Relaxed surfaces of Y4Al4Ir3Co (Pm)

Miller indices refer to the conventional cell with roughly a = 6.8 Å, b = 4.2 Å, c = 7.9 Å, beta = 90.2°. A slab's termination, or an adsorbate's site, needn't be the most stable one. Unless it was free, the lattice is the bulk crystal's, which may come from another functional.

A (101) slab (16 Al, 4 Co, 12 Ir and 16 Y atoms), relaxed in RPBE with the first 24 atoms held:
48
Lattice="8.4452 0 0 -4.2226 10.5408 0 0 0 24.2182" pbc="T T F"
Al 2.111 1.732 9.873
Al 6.334 1.732 9.873
Ir 0 7.793 10.065
Ir 4.223 7.793 10.065
Al -2.111 6.288 10.553
Al 2.111 6.288 10.553
Y 0 3.972 11.021
Y 4.223 3.972 11.021
Ir 0 1.073 11.319
Ir 4.223 1.073 11.319
Y -2.111 9.509 11.33
Y 2.111 9.509 11.33
Co 2.111 4.983 12.897
Co 6.334 4.983 12.897
Y 0 7.035 12.888
Y 4.223 7.035 12.888
Y 2.111 2.115 13.208
Y 6.334 2.115 13.208
Al 0 10.287 13.672
Al 4.223 10.287 13.672
Ir -2.111 8.776 14.158
Ir 2.111 8.776 14.158
Al 0 4.301 14.27
Al 4.223 4.301 14.27
Y 0 2.543 7.709
Y 4.223 2.543 7.709
Co 2.111 0.39 7.912
Co 6.334 0.39 7.912
Y -2.111 8.197 8.042
Y 2.111 8.197 8.042
Al 0 5.714 8.506
Al 4.223 5.714 8.506
Ir 2.111 4.235 8.886
Ir 6.334 4.235 8.886
Al 0 10.312 9.023
Al 4.223 10.312 9.023
Al -2.111 6.258 15.131
Al 2.111 6.258 15.131
Ir 0 1.791 15.332
Ir 4.223 1.791 15.332
Al 2.111 0.338 15.7
Al 6.334 0.338 15.7
Y 0 8.434 16.19
Y 4.223 8.434 16.19
Ir 0 5.642 16.361
Ir 4.223 5.642 16.361
Y 2.111 3.507 16.526
Y 6.334 3.507 16.526

A (101) slab (16 Al, 4 Co, 12 Ir and 16 Y atoms), relaxed in RPBE with the first 28 atoms held:
48
Lattice="8.4452 0 0 -4.2226 10.5408 0 0 0 24.2182" pbc="T T F"
Y 0 2.543 6.459
Y 4.223 2.543 6.459
Co 2.111 0.39 6.662
Co 6.334 0.39 6.662
Y -2.111 8.197 6.792
Y 2.111 8.197 6.792
Al 0 5.714 7.256
Al 4.223 5.714 7.256
Ir 2.111 4.235 7.636
Ir 6.334 4.235 7.636
Al 0 10.312 7.773
Al 4.223 10.312 7.773
Al 2.111 1.732 8.623
Al 6.334 1.732 8.623
Ir 0 7.793 8.815
Ir 4.223 7.793 8.815
Al -2.111 6.288 9.303
Al 2.111 6.288 9.303
Y 0 3.972 9.771
Y 4.223 3.972 9.771
Ir 0 1.073 10.069
Ir 4.223 1.073 10.069
Y -2.111 9.509 10.08
Y 2.111 9.509 10.08
Co 2.111 4.983 11.647
Co 6.334 4.983 11.647
Y 0 7.035 11.638
Y 4.223 7.035 11.638
Y 2.111 2.105 11.97
Y 6.334 2.105 11.97
Al 0 10.304 12.452
Al 4.223 10.304 12.452
Al 0 4.24 13.018
Al 4.223 4.24 13.018
Ir -2.111 8.786 13.047
Ir 2.111 8.786 13.047
Al -2.111 6.25 13.892
Al 2.111 6.25 13.892
Ir 0 1.795 14.115
Ir 4.223 1.795 14.115
Al 2.111 0.359 14.498
Al 6.334 0.359 14.498
Y 0 8.408 14.996
Y 4.223 8.408 14.996
Ir 0 5.599 15.106
Ir 4.223 5.599 15.106
Y 2.111 3.508 15.31
Y 6.334 3.508 15.31

A (101) slab (16 Al, 4 Co, 12 Ir and 16 Y atoms), relaxed in RPBE with the first 28 atoms held:
48
Lattice="8.4452 0 0 -4.2226 10.5408 0 0 0 24.2182" pbc="T T F"
Y 2.111 3.507 6.443
Y 6.334 3.507 6.443
Ir 0 5.642 6.608
Ir 4.223 5.642 6.608
Y 0 8.434 6.779
Y 4.223 8.434 6.779
Al 2.111 0.338 7.268
Al 6.334 0.338 7.268
Ir 0 1.791 7.636
Ir 4.223 1.791 7.636
Al -2.111 6.258 7.837
Al 2.111 6.258 7.837
Al 0 4.301 8.698
Al 4.223 4.301 8.698
Ir -2.111 8.776 8.81
Ir 2.111 8.776 8.81
Al 0 10.287 9.296
Al 4.223 10.287 9.296
Y 2.111 2.115 9.76
Y 6.334 2.115 9.76
Co 2.111 4.983 10.071
Co 6.334 4.983 10.071
Y 0 7.035 10.08
Y 4.223 7.035 10.08
Ir 0 1.073 11.649
Ir 4.223 1.073 11.649
Y -2.111 9.509 11.638
Y 2.111 9.509 11.638
Y 0 3.984 11.958
Y 4.223 3.984 11.958
Al -2.111 6.279 12.45
Al 2.111 6.279 12.45
Al 2.111 1.798 13.061
Al 6.334 1.798 13.061
Ir 0 7.771 13.053
Ir 4.223 7.771 13.053
Al 0 10.314 13.949
Al 4.223 10.314 13.949
Ir 2.111 4.226 14.115
Ir 6.334 4.226 14.115
Al 0 5.682 14.516
Al 4.223 5.682 14.516
Co 2.111 0.441 15.029
Co 6.334 0.441 15.029
Y -2.111 8.22 14.987
Y 2.111 8.22 14.987
Y 0 2.527 15.275
Y 4.223 2.527 15.275

A (101) slab with N added as an adsorbate (16 Al, 4 Co, 12 Ir, 1 N and 16 Y atoms), relaxed in RPBE with the first 28 atoms held:
49
Lattice="8.4452 0 0 -4.2226 10.5408 0 0 0 24.2182" pbc="T T F"
Y 2.111 3.507 6.443
Y 6.334 3.507 6.443
Ir 0 5.642 6.608
Ir 4.223 5.642 6.608
Y 0 8.434 6.779
Y 4.223 8.434 6.779
Al 2.111 0.338 7.268
Al 6.334 0.338 7.268
Ir 0 1.791 7.636
Ir 4.223 1.791 7.636
Al -2.111 6.258 7.837
Al 2.111 6.258 7.837
Al 0 4.301 8.698
Al 4.223 4.301 8.698
Ir -2.111 8.776 8.81
Ir 2.111 8.776 8.81
Al 0 10.287 9.296
Al 4.223 10.287 9.296
Y 2.111 2.115 9.76
Y 6.334 2.115 9.76
Co 2.111 4.983 10.071
Co 6.334 4.983 10.071
Y 0 7.035 10.08
Y 4.223 7.035 10.08
Ir 0 1.073 11.649
Ir 4.223 1.073 11.649
Y -2.111 9.509 11.638
Y 2.111 9.509 11.638
Y 0 3.976 11.969
Y 4.223 3.967 11.967
Al -2.098 6.289 12.43
Al 2.098 6.289 12.43
Ir 4.223 7.737 13.047
Ir 0 7.839 13.042
Al 2.128 1.781 13.129
Al 6.318 1.781 13.129
Al 4.223 10.226 13.75
Ir 2.122 4.238 14.114
Ir 6.323 4.238 14.114
Al 0 10.362 14.08
Al 4.223 5.693 14.546
Al 0 5.756 14.471
Y -2.095 8.2 14.974
Y 2.095 8.2 14.974
Co 1.798 0.403 15.139
Co 6.648 0.403 15.139
Y 4.223 2.559 15.3
Y 0 2.792 15.384
N 0 0.502 15.561

A (101) slab with N added as an adsorbate (16 Al, 4 Co, 12 Ir, 1 N and 16 Y atoms), relaxed in RPBE with the first 28 atoms held:
49
Lattice="8.4452 0 0 -4.2226 10.5408 0 0 0 24.2182" pbc="T T F"
Y 0 2.543 6.459
Y 4.223 2.543 6.459
Co 2.111 0.39 6.662
Co 6.334 0.39 6.662
Y -2.111 8.197 6.792
Y 2.111 8.197 6.792
Al 0 5.714 7.256
Al 4.223 5.714 7.256
Ir 2.111 4.235 7.636
Ir 6.334 4.235 7.636
Al 0 10.312 7.773
Al 4.223 10.312 7.773
Al 2.111 1.732 8.623
Al 6.334 1.732 8.623
Ir 0 7.793 8.815
Ir 4.223 7.793 8.815
Al -2.111 6.288 9.303
Al 2.111 6.288 9.303
Y 0 3.972 9.771
Y 4.223 3.972 9.771
Ir 0 1.073 10.069
Ir 4.223 1.073 10.069
Y -2.111 9.509 10.08
Y 2.111 9.509 10.08
Co 2.111 4.983 11.647
Co 6.334 4.983 11.647
Y 0 7.035 11.638
Y 4.223 7.035 11.638
Y 6.334 2.099 11.949
Y 2.111 2.042 11.999
Al 0.014 10.283 12.467
Al 4.208 10.283 12.467
Ir -2.111 8.799 12.878
Al 0.009 4.234 12.991
Al 4.214 4.234 12.991
Ir 2.111 8.804 13.009
Al -2.111 6.248 13.819
Al 2.111 6.349 13.938
Ir 0.005 1.799 14.096
Ir 4.218 1.799 14.096
Al 6.334 0.361 14.465
Al 2.111 0.39 14.672
Ir -0.027 5.608 15.056
Ir 4.25 5.608 15.056
Y -0.197 8.509 15.17
Y 4.419 8.509 15.17
Y 6.334 3.516 15.288
Y 2.111 3.6 15.296
N -2.111 9.398 15.72
